Relaxed point defects in Si2Al35P35 (P3m1)

Each is one defect in a periodic cell, named by the atoms that it adds and removes. Nearby atoms may have rearranged, and its site needn't be the most stable one. Unless it was free, the lattice is the bulk crystal's, which may come from another functional.

P in place of one Al atom (Al34P36Si2, charge -4), loosely relaxed in r2SCAN:
72
Lattice="-5.8004 -10.0466 0 -11.6008 0 0 0 0 -12.7101" pbc="T T T"
Al -11.737 -6.934 -12.654
Al -7.789 -6.714 -12.695
Al -9.753 -3.561 -12.654
Si -11.499 -0.028 -10.458
P -7.648 0 -10.367
P -15.413 -6.675 -10.334
P -11.596 -6.731 -10.273
P -7.719 -6.697 -10.309
P -13.52 -3.363 -10.332
P -9.629 -3.36 -10.295
P -5.779 -3.324 -10.324
P -3.865 -0.011 -10.32
Al -5.74 -7.83 -9.59
Al -9.524 -1.062 -9.554
Al -1.882 -1.1 -9.606
Al -13.516 -7.915 -9.51
Al -9.644 -7.841 -9.521
Al -11.574 -4.467 -9.535
Al -7.698 -4.469 -9.543
Al -3.846 -4.458 -9.55
Al -5.815 -1.062 -9.513
P -5.754 -7.796 -7.167
P -1.867 -1.1 -7.172
P -13.494 -7.779 -7.115
P -9.624 -7.803 -7.124
P -7.677 -4.461 -7.147
P -11.545 -4.445 -7.135
P -3.807 -4.438 -7.144
P -9.598 -1.121 -7.137
P -5.709 -1.12 -7.125
Al -13.458 -10.04 -6.361
Al -17.332 -10.036 -6.342
Al -9.591 -10.045 -6.311
Al -15.438 -6.674 -6.336
Al -11.561 -6.672 -6.303
Al -7.683 -6.691 -6.325
Al -13.473 -3.315 -6.316
Al -9.603 -3.334 -6.296
Al -5.75 -3.339 -6.321
P -17.337 -10.022 -3.974
P -13.407 -10.01 -4.018
P -3.849 -6.659 -3.963
P -9.584 -10.037 -3.941
P -7.712 -6.678 -3.942
P -11.568 -6.61 -3.932
P -13.491 -3.31 -3.924
P -5.768 -3.331 -3.948
P -9.596 -3.232 -3.94
Al -13.501 -7.791 -3.181
Al -9.666 -7.799 -3.15
Al -5.766 -7.814 -3.156
Al -7.73 -4.427 -3.156
Al -3.835 -4.431 -3.129
Al -11.516 -4.339 -3.056
Al -5.719 -1.09 -3.077
Al -1.836 -1.083 -3.051
Al -9.542 -0.876 -2.931
P -10.725 -1.924 -1.166
P -14.806 -9.908 -0.82
P -13.686 -7.908 -0.842
P -9.709 -7.841 -0.769
P -5.87 -7.836 -0.783
P -7.721 -4.469 -0.768
P -3.893 -4.431 -0.759
P -5.911 -1.037 -0.771
P -11.726 -4.713 -0.717
P -1.931 -0.979 -0.697
Si -17.018 -10.035 -0.084
Al -3.905 -6.682 -0.026
Al -1.904 -3.279 -0.031
Al -5.807 -3.217 -0.026
Al -3.962 -0.073 -0.025

P in place of one Al atom (Al34P36Si2, charge -1, atomic moments summing to 0.4 μB), loosely relaxed in r2SCAN:
72
Lattice="-5.8004 -10.0466 0 -11.6008 0 0 0 0 -12.7101" pbc="T T T"
Al -15.44 -6.764 -12.68
Al -11.541 -6.713 -12.684
Al -7.711 -6.715 -12.704
Al -9.656 -3.368 -12.69
P -14.408 -9.521 -12.358
P -3.878 -0.006 -10.353
Si -0.009 -0.006 -10.401
P -13.557 -10.007 -10.328
P -11.587 -6.703 -10.309
P -7.732 -6.683 -10.329
P -3.857 -6.665 -10.312
P -13.538 -3.375 -10.33
P -9.647 -3.363 -10.321
P -5.79 -3.353 -10.349
Al -5.787 -7.802 -9.561
Al -5.793 -1.115 -9.611
Al -1.953 -1.134 -9.563
Al -13.542 -7.787 -9.507
Al -9.647 -7.831 -9.541
Al -11.589 -4.462 -9.534
Al -7.717 -4.463 -9.546
Al -3.862 -4.456 -9.532
Al -9.669 -1.12 -9.538
P -9.642 -7.818 -7.155
P -5.781 -7.811 -7.162
P -7.713 -4.466 -7.157
P -5.8 -1.109 -7.198
P -1.931 -1.127 -7.164
P -13.518 -7.809 -7.129
P -11.585 -4.466 -7.146
P -3.85 -4.462 -7.146
P -9.646 -1.126 -7.148
Al -11.576 -6.701 -6.351
Al -7.71 -6.7 -6.359
Al -9.648 -3.355 -6.352
Al -5.786 -3.337 -6.362
Al -11.594 -0.007 -6.394
Al -3.864 -0.011 -6.369
Al -15.461 -6.697 -6.345
Al -13.522 -3.348 -6.347
Al -7.722 -0.007 -6.349
P -15.453 -6.72 -3.961
P -11.593 -6.716 -3.968
P -7.724 -6.702 -3.977
P -13.522 -3.368 -3.965
P -9.658 -3.364 -3.968
P -5.784 -3.361 -3.982
P -11.594 -0.019 -4.008
P -7.704 -0.035 -3.967
P -3.863 -0.007 -3.987
Al -13.516 -7.856 -3.171
Al -9.652 -7.826 -3.173
Al -5.795 -7.841 -3.206
Al -11.586 -4.484 -3.165
Al -7.712 -4.467 -3.172
Al -3.857 -4.482 -3.16
Al -9.659 -1.119 -3.201
Al -1.925 -1.122 -3.202
Al -5.757 -1.145 -3.092
P -5.786 -7.913 -0.815
P -13.473 -7.764 -0.789
P -9.625 -7.828 -0.797
P -11.575 -4.484 -0.792
P -7.698 -4.465 -0.795
P -3.852 -4.504 -0.79
P -9.805 -1.125 -0.802
P -5.825 -1.085 -0.774
P -1.897 -1.103 -0.813
Al -13.519 -3.371 0
Al -5.752 -3.285 -0.041
Al -3.902 -0.043 -0.033
Si -0.031 -0.031 -0.009

P in place of one Al atom (Al34P36Si2, charge -3, atomic moments summing to 0.5 μB), loosely relaxed in r2SCAN:
72
Lattice="-5.8004 -10.0466 0 -11.6008 0 0 0 0 -12.7101" pbc="T T T"
Si -17.078 -10.04 -12.704
Al -7.767 -6.756 -12.688
Al -11.668 -6.852 -12.644
Al -9.739 -3.547 -12.628
Si -11.514 -0.029 -10.389
P -7.673 -0.01 -10.382
P -15.415 -6.678 -10.327
P -11.593 -6.728 -10.27
P -7.718 -6.71 -10.309
P -13.526 -3.37 -10.325
P -9.634 -3.367 -10.279
P -5.791 -3.333 -10.322
P -3.885 -0.022 -10.319
Al -5.742 -7.819 -9.568
Al -1.909 -1.113 -9.591
Al -13.518 -7.918 -9.522
Al -9.645 -7.849 -9.522
Al -11.581 -4.468 -9.523
Al -7.703 -4.482 -9.536
Al -3.853 -4.46 -9.544
Al -9.528 -1.077 -9.531
Al -5.836 -1.075 -9.516
P -5.75 -7.798 -7.156
P -1.874 -1.102 -7.165
P -13.494 -7.783 -7.128
P -9.619 -7.811 -7.13
P -7.685 -4.467 -7.143
P -11.549 -4.448 -7.13
P -3.812 -4.437 -7.145
P -9.598 -1.123 -7.126
P -5.717 -1.125 -7.13
Al -13.46 -10.038 -6.374
Al -17.335 -10.04 -6.348
Al -15.432 -6.672 -6.343
Al -11.557 -6.68 -6.327
Al -7.683 -6.697 -6.331
Al -13.479 -3.317 -6.32
Al -9.607 -3.338 -6.301
Al -5.757 -3.346 -6.328
Al -3.8 -0.004 -6.317
P -17.327 -10.026 -3.973
P -13.41 -10.001 -4.026
P -15.443 -6.658 -3.968
P -11.549 -6.629 -3.955
P -5.771 -3.344 -3.954
P -7.707 -6.686 -3.947
P -13.482 -3.314 -3.929
P -9.601 -3.249 -3.938
P -3.788 -0.001 -3.942
Al -13.484 -7.774 -3.201
Al -9.653 -7.812 -3.157
Al -5.761 -7.815 -3.18
Al -7.727 -4.441 -3.159
Al -11.518 -4.382 -3.097
Al -3.83 -4.431 -3.14
Al -5.734 -1.103 -3.11
Al -1.839 -1.087 -3.061
Al -9.527 -0.912 -2.984
P -10.639 -1.818 -1.125
P -14.764 -9.77 -0.829
P -9.698 -7.858 -0.774
P -5.815 -7.87 -0.794
P -13.611 -7.805 -0.845
P -7.728 -4.504 -0.768
P -3.906 -4.419 -0.767
P -5.988 -1.047 -0.795
P -11.702 -4.647 -0.737
P -1.963 -1.002 -0.699
Al -3.883 -6.658 -0.005
Al -1.929 -3.288 -0.013
Al -5.839 -3.238 -0.016
Al -4.008 -0.076 -0.013

P in place of one Si atom (Al35P36Si, charge -3), loosely relaxed in r2SCAN:
72
Lattice="-5.8004 -10.0466 0 -11.6008 0 0 0 0 -12.7101" pbc="T T T"
Al -9.505 -10.028 -12.668
Al -15.412 -6.682 -12.706
Al -7.683 -6.749 -12.694
Al -13.528 -3.443 -12.692
P -6.701 -9.608 -12.593
Si -5.876 -10.028 -10.524
P -15.46 -6.695 -10.322
P -11.59 -6.705 -10.332
P -7.745 -6.666 -10.311
P -9.654 -3.36 -10.347
P -5.797 -3.356 -10.327
P -1.95 -3.372 -10.313
P -7.719 -0.012 -10.349
P -3.9 -0.016 -10.3
Al -9.708 -1.092 -9.665
Al -13.53 -7.831 -9.557
Al -5.821 -7.836 -9.573
Al -11.589 -4.457 -9.556
Al -9.649 -7.828 -9.543
Al -7.742 -4.457 -9.537
Al -3.862 -4.485 -9.537
Al -5.816 -1.118 -9.536
Al -1.934 -1.099 -9.548
P -13.515 -7.822 -7.16
P -5.787 -7.804 -7.158
P -11.583 -4.466 -7.16
P -9.68 -1.102 -7.211
P -9.649 -7.825 -7.148
P -7.727 -4.457 -7.142
P -3.864 -4.472 -7.146
P -5.8 -1.123 -7.142
P -1.931 -1.133 -7.14
Al -11.585 -6.702 -6.358
Al -9.661 -3.32 -6.352
Al -7.75 -0.015 -6.353
Al -5.801 -10.041 -6.344
Al -15.457 -6.708 -6.348
Al -7.715 -6.697 -6.346
Al -13.528 -3.362 -6.35
Al -5.795 -3.351 -6.331
Al -3.858 -0.019 -6.341
P -15.451 -6.712 -3.972
P -11.588 -6.706 -3.982
P -7.719 -6.711 -3.97
P -13.53 -3.383 -3.981
P -5.79 -3.361 -3.951
P -9.66 -3.345 -3.968
P -11.591 -0.006 -3.952
P -7.726 -0.012 -3.97
P -3.85 -0.025 -3.968
Al -13.519 -7.827 -3.159
Al -9.654 -7.832 -3.179
Al -11.587 -4.469 -3.159
Al -3.852 -4.492 -3.151
Al -1.911 -1.161 -3.154
Al -5.769 -7.813 -3.125
Al -7.727 -4.48 -3.139
Al -9.646 -1.118 -3.062
Al -5.784 -1.121 -3.124
P -13.487 -7.826 -0.788
P -9.635 -7.822 -0.819
P -5.704 -7.656 -0.801
P -11.558 -4.487 -0.784
P -7.728 -4.476 -0.774
P -3.846 -4.484 -0.796
P -2.034 -1.332 -0.829
P -5.743 -1.087 -0.759
P -9.731 -1.042 -0.749
Al -7.761 -0.067 -0.051
Al -11.555 -6.722 -0.022
Al -9.635 -3.254 -0.045
Al -5.786 -3.34 -0.023

P in place of one Si atom (Al35P36Si, charge -2, atomic moments summing to 0.4 μB), loosely relaxed in r2SCAN:
72
Lattice="-5.8004 -10.0466 0 -11.6008 0 0 0 0 -12.7101" pbc="T T T"
Al -9.605 -10.034 -12.688
Al -15.425 -6.714 -12.704
Al -7.711 -6.739 -12.696
Al -13.509 -3.39 -12.694
P -6.765 -9.528 -12.429
Si -5.847 -10.034 -10.442
P -9.645 -3.378 -10.352
P -7.705 -0.011 -10.353
P -15.461 -6.7 -10.322
P -11.593 -6.702 -10.328
P -7.743 -6.668 -10.315
P -5.787 -3.36 -10.331
P -1.943 -3.363 -10.315
P -3.905 -0.015 -10.314
Al -9.661 -1.123 -9.656
Al -13.53 -7.832 -9.552
Al -11.588 -4.457 -9.552
Al -9.651 -7.826 -9.549
Al -5.819 -7.812 -9.542
Al -7.729 -4.46 -9.537
Al -3.854 -4.485 -9.54
Al -5.811 -1.125 -9.536
Al -1.954 -1.107 -9.532
P -13.52 -7.822 -7.159
P -9.651 -7.821 -7.156
P -11.586 -4.463 -7.159
P -9.668 -1.112 -7.218
P -5.789 -7.804 -7.143
P -7.723 -4.461 -7.147
P -3.854 -4.474 -7.148
P -5.797 -1.124 -7.147
P -1.935 -1.128 -7.135
Al -11.587 -6.7 -6.367
Al -9.657 -3.328 -6.36
Al -11.592 -0.004 -6.367
Al -7.745 -0.015 -6.363
Al -15.457 -6.707 -6.345
Al -7.722 -6.697 -6.347
Al -13.525 -3.355 -6.344
Al -5.788 -3.355 -6.345
Al -3.862 -0.01 -6.346
P -15.464 -6.716 -3.963
P -11.598 -6.701 -3.988
P -7.723 -6.711 -3.969
P -13.529 -3.359 -3.965
P -9.654 -3.359 -3.978
P -5.784 -3.364 -3.966
P -11.571 -0.023 -3.98
P -7.72 -0.009 -3.982
P -3.856 -0.013 -3.97
Al -13.522 -7.827 -3.166
Al -9.666 -7.82 -3.184
Al -5.79 -7.847 -3.153
Al -11.587 -4.468 -3.166
Al -7.719 -4.477 -3.154
Al -3.851 -4.486 -3.156
Al -5.788 -1.127 -3.153
Al -1.903 -1.119 -3.167
Al -9.628 -1.136 -3.087
P -13.492 -7.83 -0.793
P -9.659 -7.817 -0.819
P -5.75 -7.763 -0.788
P -11.561 -4.472 -0.791
P -7.706 -4.487 -0.787
P -3.832 -4.488 -0.792
P -1.976 -1.202 -0.8
P -9.697 -1.08 -0.772
P -5.764 -1.115 -0.785
Al -11.574 -6.704 -0.01
Al -5.776 -3.356 -0.018
Al -9.62 -3.283 -0.045
Al -7.754 -0.062 -0.048

P in place of one Si atom (Al105P106Si5, charge +1), relaxed in r2SCAN:
216
Lattice="11.6008 0 -12.7101 -5.8004 10.0466 -12.7101 5.8004 10.0466 12.7101" pbc="T T T"
P 5.799 10.045 -23.116
P 3.875 8.936 -19.885
P 7.722 8.935 -19.883
P 5.799 12.267 -19.885
Al 7.73 6.699 -19.065
Al 1.936 10.047 -19.065
Al 5.798 10.046 -19.074
Al 7.731 13.391 -19.065
P 9.67 3.347 -16.663
P 3.866 6.699 -16.682
P 7.735 6.698 -16.68
P -1.936 10.045 -16.664
P 1.933 10.047 -16.68
P 5.801 10.047 -16.699
P 9.666 10.044 -16.682
P 3.87 13.395 -16.681
P 7.735 13.396 -16.68
P 9.668 16.746 -16.664
Al 5.799 5.581 -15.887
Al 9.672 5.584 -15.884
Al 0.001 8.925 -15.884
Al 3.873 8.934 -15.906
Al 7.727 8.934 -15.905
Al 1.934 12.281 -15.886
Al 5.802 12.272 -15.906
Al 9.669 12.277 -15.886
Al 7.729 15.63 -15.884
P 5.799 5.58 -13.505
P 9.667 5.581 -13.501
P 0.001 8.927 -13.501
P 3.927 8.965 -13.509
P 7.668 8.967 -13.508
P 5.801 12.206 -13.509
P 1.932 12.282 -13.504
P 9.668 12.276 -13.504
P 7.728 15.629 -13.501
Si 11.595 0 -12.701
Al 9.641 3.342 -12.688
Al 5.787 3.354 -12.685
Al 0 6.695 -12.689
Al 3.879 6.695 -12.682
Al 7.715 6.696 -12.685
Al 11.597 6.699 -12.688
Si 5.797 10.046 -12.699
Al -1.925 10.069 -12.69
Al 1.939 10.064 -12.684
Al 9.661 10.056 -12.682
Al 0.008 13.402 -12.685
Al 3.859 13.383 -12.682
Al 7.744 13.381 -12.684
Al 11.599 13.382 -12.685
Al 5.795 16.742 -12.689
Al 9.683 16.721 -12.689
Si 5.8 10.047 -10.381
P 9.665 3.336 -10.321
P 5.792 3.351 -10.31
P -0.006 6.699 -10.314
P 3.853 6.684 -10.316
P 7.753 6.666 -10.319
P 11.601 6.692 -10.313
P 1.897 10.049 -10.319
P 9.687 10.038 -10.316
P -1.942 10.053 -10.322
P 0.005 13.399 -10.31
P 3.864 13.414 -10.316
P 7.754 13.429 -10.319
P 11.6 13.387 -10.311
P 5.804 16.747 -10.314
P 9.681 16.746 -10.322
Al 11.602 2.245 -9.553
Al -3.856 8.924 -9.552
Al 9.656 18.969 -9.554
Al 7.722 2.24 -9.516
Al 1.934 5.581 -9.521
Al 5.798 5.59 -9.521
Al 9.675 5.57 -9.522
Al -0.012 8.929 -9.522
Al 3.841 8.925 -9.545
Al 7.75 8.911 -9.544
Al 11.604 8.932 -9.521
Al -1.923 12.284 -9.516
Al 1.943 12.279 -9.521
Al 5.811 12.304 -9.545
Al 9.661 12.27 -9.521
Al 3.865 15.628 -9.521
Al 7.739 15.641 -9.522
Al 11.603 15.615 -9.517
P 3.854 8.925 -7.153
P 7.741 8.922 -7.152
P 5.801 12.291 -7.153
P 3.861 2.231 -7.135
P 7.73 2.234 -7.141
P -1.939 5.583 -7.138
P 1.929 5.581 -7.138
P 5.797 5.584 -7.14
P 9.668 5.574 -7.143
P 13.532 5.576 -7.138
P -0.007 8.931 -7.144
P 11.601 8.927 -7.138
P -1.933 12.279 -7.141
P 1.936 12.279 -7.14
P 9.664 12.275 -7.141
P 13.535 12.275 -7.134
P 0.002 15.631 -7.135
P 3.868 15.63 -7.139
P 7.736 15.632 -7.143
P 11.6 15.624 -7.142
P 5.804 18.978 -7.139
Al 9.667 3.345 -6.356
Al 5.792 3.353 -6.35
Al 7.733 6.7 -6.351
Al -1.938 10.045 -6.357
Al 1.934 10.044 -6.352
Al 5.799 10.046 -6.394
Al 0.006 13.397 -6.35
Al 7.73 13.394 -6.352
Al 11.597 13.387 -6.351
Al 9.668 16.746 -6.357
Al 1.925 3.349 -6.343
Al -0.002 6.699 -6.35
Al 3.862 6.702 -6.35
Al 11.598 6.696 -6.35
Al 9.663 10.039 -6.349
Al 13.536 10.039 -6.344
Al 3.873 13.395 -6.35
Al 1.937 16.75 -6.343
Al 5.801 16.744 -6.35
P 1.933 3.347 -3.952
P 5.802 3.35 -3.968
P 0.001 6.697 -3.968
P 3.867 6.694 -3.963
P 7.736 6.696 -3.966
P 11.6 6.699 -3.968
P 1.932 10.046 -3.966
P 5.8 10.046 -4.004
P 9.67 10.047 -3.963
P 13.538 10.046 -3.952
P 0 13.393 -3.968
P 3.865 13.397 -3.963
P 7.735 13.398 -3.967
P 11.599 13.396 -3.969
P 1.934 16.748 -3.952
P 5.8 16.743 -3.968
Al 0.001 2.213 -3.192
Al 3.873 2.235 -3.172
Al 1.932 5.584 -3.169
Al 5.803 5.582 -3.171
Al 9.67 5.583 -3.173
Al 0.001 8.927 -3.173
Al 3.878 8.935 -3.2
Al 7.723 8.937 -3.199
Al 11.6 8.928 -3.17
Al 15.485 8.939 -3.192
Al 1.933 12.277 -3.172
Al 5.801 12.266 -3.2
Al 9.666 12.28 -3.172
Al 13.529 12.283 -3.173
Al 0.001 15.621 -3.173
Al 3.87 15.627 -3.17
Al 7.731 15.629 -3.173
Al 1.917 18.987 -3.19
P 0.001 2.156 -0.765
P 3.877 2.238 -0.79
P 1.929 5.584 -0.786
P 5.802 5.579 -0.791
P 9.667 5.58 -0.791
P -0.001 8.927 -0.791
P 11.6 8.927 -0.787
P 3.929 8.964 -0.799
P 7.669 8.969 -0.798
P 15.53 8.965 -0.765
P 5.8 12.204 -0.799
P 1.93 12.279 -0.791
P 9.666 12.279 -0.791
P 13.521 12.286 -0.79
P 0.001 15.614 -0.79
P 3.868 15.627 -0.787
P 7.731 15.63 -0.791
P 1.863 19.017 -0.763
Al 1.958 3.345 0.024
Al 3.884 6.695 0.028
Al 7.72 6.699 0.027
Si 5.797 10.045 0.013
Al 1.94 10.058 0.027
Al 9.658 10.061 0.027
Al 13.524 10.071 0.023
Al 3.857 13.378 0.027
Al 7.74 13.383 0.027
Al 1.917 16.725 0.022
Si 5.8 10.046 2.333
P 1.937 3.339 2.391
P 3.85 6.665 2.395
P 7.75 6.688 2.394
P 1.918 10.041 2.394
P 9.703 10.045 2.395
P 13.543 10.056 2.391
P 3.849 13.425 2.394
P 7.736 13.414 2.394
P 1.924 16.748 2.39
Al 1.927 5.572 3.192
Al 5.806 5.592 3.191
Al 3.85 8.91 3.17
Al 7.758 8.926 3.17
Al 11.614 8.93 3.191
Al 1.94 12.271 3.192
Al 5.793 12.303 3.169
Al 9.655 12.276 3.191
Al 3.862 15.637 3.191
P 3.856 8.921 5.565
P 7.744 8.926 5.566
P 5.797 12.29 5.565
Al 5.799 10.046 6.318
Al 3.866 6.699 6.365
Al 9.664 10.044 6.365
Al 3.868 13.392 6.366
P 5.801 10.046 8.714

Al in place of one Si atom (Al106P105Si5, charge -1), relaxed in r2SCAN:
216
Lattice="11.6008 0 -12.7101 -5.8004 10.0466 -12.7101 5.8004 10.0466 12.7101" pbc="T T T"
Si 5.801 10.046 -23.033
P 3.846 8.917 -19.838
P 7.755 8.918 -19.837
P 5.8 12.303 -19.838
Al 7.737 6.699 -19.052
Al 1.933 10.042 -19.052
Al 5.8 10.046 -19.112
Al 7.73 13.397 -19.052
P 9.661 3.354 -16.684
P 3.867 6.691 -16.665
P 7.732 6.695 -16.667
P 5.801 10.046 -16.714
P 9.673 10.049 -16.664
P -1.924 10.05 -16.684
P 1.934 10.051 -16.667
P 3.863 13.398 -16.664
P 7.739 13.394 -16.667
P 9.667 16.734 -16.685
Al 5.802 5.577 -15.873
Al 9.667 5.581 -15.876
Al 0.002 8.931 -15.876
Al 3.88 8.936 -15.909
Al 7.723 8.938 -15.908
Al 1.93 12.281 -15.873
Al 5.802 12.265 -15.909
Al 9.673 12.282 -15.873
Al 7.735 15.627 -15.876
P 5.804 5.575 -13.493
P 9.655 5.603 -13.498
P 0.027 8.928 -13.498
P 3.936 8.962 -13.507
P 7.669 8.976 -13.507
P 5.795 12.201 -13.507
P 1.927 12.281 -13.493
P 9.671 12.283 -13.492
P 7.718 15.607 -13.497
Al 5.811 3.341 -12.685
Al 9.676 3.352 -12.694
Al -0.003 6.697 -12.692
Al 3.883 6.691 -12.683
Al 7.718 6.708 -12.682
Al 11.6 6.696 -12.692
Al -1.933 10.037 -12.694
Si 5.798 10.046 -12.7
Al 1.95 10.057 -12.682
Al 9.664 10.061 -12.683
Al -0.013 13.389 -12.685
Al 3.855 13.383 -12.683
Al 7.735 13.376 -12.681
Al 11.6 13.409 -12.684
Al 5.799 16.745 -12.692
Al 9.659 16.747 -12.694
Si 5.801 10.046 -10.382
P 5.802 3.347 -10.31
P 9.666 3.367 -10.318
P -0.002 6.699 -10.315
P 3.858 6.681 -10.317
P 7.748 6.685 -10.315
P 11.6 6.695 -10.315
P -1.915 10.038 -10.318
P 1.918 10.044 -10.314
P 9.688 10.043 -10.316
P -0.004 13.393 -10.31
P 3.86 13.413 -10.316
P 7.74 13.414 -10.314
P 11.6 13.399 -10.31
P 5.802 16.745 -10.315
P 9.655 16.732 -10.318
Al 7.748 2.225 -9.532
Al 11.603 2.233 -9.524
Al 1.933 5.584 -9.529
Al 5.804 5.584 -9.526
Al 9.666 5.571 -9.526
Al -3.866 8.931 -9.523
Al -0.005 8.937 -9.526
Al 3.852 8.92 -9.543
Al 7.751 8.922 -9.543
Al 11.602 8.928 -9.529
Al -1.949 12.27 -9.532
Al 1.936 12.278 -9.525
Al 5.801 12.298 -9.543
Al 9.664 12.277 -9.525
Al 3.87 15.628 -9.529
Al 7.744 15.632 -9.526
Al 11.603 15.644 -9.531
Al 9.667 18.975 -9.524
P 3.866 2.231 -7.148
P 7.739 2.23 -7.141
P -1.934 5.58 -7.145
P 1.933 5.583 -7.147
P 5.801 5.581 -7.141
P 9.666 5.582 -7.139
P 13.534 5.582 -7.145
P 0.002 8.93 -7.139
P 3.859 8.924 -7.15
P 7.742 8.926 -7.149
P 11.6 8.929 -7.147
P -1.938 12.276 -7.141
P 1.932 12.279 -7.14
P 5.799 12.288 -7.149
P 9.667 12.279 -7.141
P 13.535 12.279 -7.148
P -0.001 15.629 -7.147
P 3.867 15.627 -7.147
P 7.732 15.626 -7.139
P 11.601 15.633 -7.141
P 5.799 18.977 -7.145
Al 1.933 3.35 -6.352
Al 5.802 3.343 -6.353
Al -0.002 6.696 -6.351
Al 3.865 6.698 -6.352
Al 11.602 6.696 -6.351
Al 5.8 10.046 -6.391
Al 9.667 10.044 -6.351
Al 13.534 10.045 -6.352
Al -0.006 13.396 -6.353
Al 3.868 13.395 -6.351
Al 11.603 13.399 -6.353
Al 1.934 16.744 -6.352
Al 5.799 16.746 -6.351
Al 9.67 3.35 -6.34
Al 7.736 6.7 -6.35
Al -1.933 10.043 -6.34
Al 1.935 10.043 -6.35
Al 7.73 13.395 -6.35
Al 9.664 16.745 -6.341
P 5.802 3.35 -3.968
P 1.943 3.356 -3.974
P 0 6.698 -3.967
P 3.87 6.699 -3.966
P 7.735 6.697 -3.962
P 11.602 6.697 -3.967
P 1.933 10.048 -3.962
P 5.801 10.047 -4.003
P 9.666 10.047 -3.965
P 13.526 10.05 -3.974
P 0.001 13.396 -3.967
P 3.868 13.393 -3.965
P 7.737 13.397 -3.962
P 11.601 13.395 -3.968
P 1.937 16.735 -3.974
P 5.802 16.746 -3.967
Al 0.002 2.242 -3.188
Al 3.867 2.232 -3.166
Al 1.934 5.584 -3.169
Al 5.801 5.579 -3.168
Al 9.672 5.584 -3.165
Al 0.002 8.926 -3.165
Al 3.878 8.937 -3.199
Al 7.723 8.937 -3.198
Al 11.601 8.929 -3.169
Al 15.461 8.925 -3.188
Al 1.932 12.282 -3.168
Al 5.803 12.267 -3.198
Al 9.671 12.28 -3.168
Al 13.536 12.278 -3.166
Al 0.002 15.63 -3.166
Al 3.87 15.627 -3.169
Al 7.73 15.63 -3.164
Al 1.942 18.973 -3.187
P 3.863 2.229 -0.787
P 0.001 2.252 -0.826
P 1.945 5.607 -0.791
P 5.8 5.577 -0.787
P 9.665 5.581 -0.785
P 0.002 8.93 -0.785
P 11.575 8.929 -0.79
P 15.449 8.919 -0.826
P 3.929 8.973 -0.8
P 7.663 8.965 -0.799
P 5.808 12.201 -0.799
P 1.93 12.284 -0.786
P 9.671 12.279 -0.786
P 13.538 12.278 -0.787
P 0.001 15.632 -0.787
P 3.88 15.604 -0.791
P 7.733 15.627 -0.784
P 1.949 18.969 -0.825
Al 1.927 3.354 0.014
Al 3.885 6.706 0.026
Al 7.718 6.695 0.027
Si 5.798 10.046 0.007
Al 13.534 10.039 0.014
Al 17.399 10.046 -0.002
Al 1.938 10.063 0.028
Al 9.651 10.056 0.026
Al 3.868 13.374 0.026
Al 7.745 13.384 0.028
Al 1.941 16.749 0.014
Si 5.8 10.047 2.324
P 1.937 3.368 2.389
P 3.857 6.685 2.393
P 7.747 6.683 2.393
P 1.915 10.045 2.394
P 9.685 10.041 2.392
P 13.519 10.041 2.39
P 3.864 13.412 2.392
P 7.742 13.415 2.393
P 1.949 16.735 2.39
Al 1.936 5.572 3.181
Al 5.801 5.585 3.182
Al 3.853 8.922 3.169
Al 7.748 8.923 3.17
Al 11.611 8.937 3.181
Al 1.938 12.281 3.182
Al 5.802 12.296 3.169
Al 9.665 12.275 3.182
Al 3.857 15.631 3.181
P 3.86 8.928 5.561
P 7.738 8.925 5.562
P 5.802 12.286 5.561
Al 5.8 10.047 6.347
Al 3.864 6.7 6.358
Al 9.666 10.042 6.358
Al 3.87 13.395 6.358
P 5.801 10.047 8.73
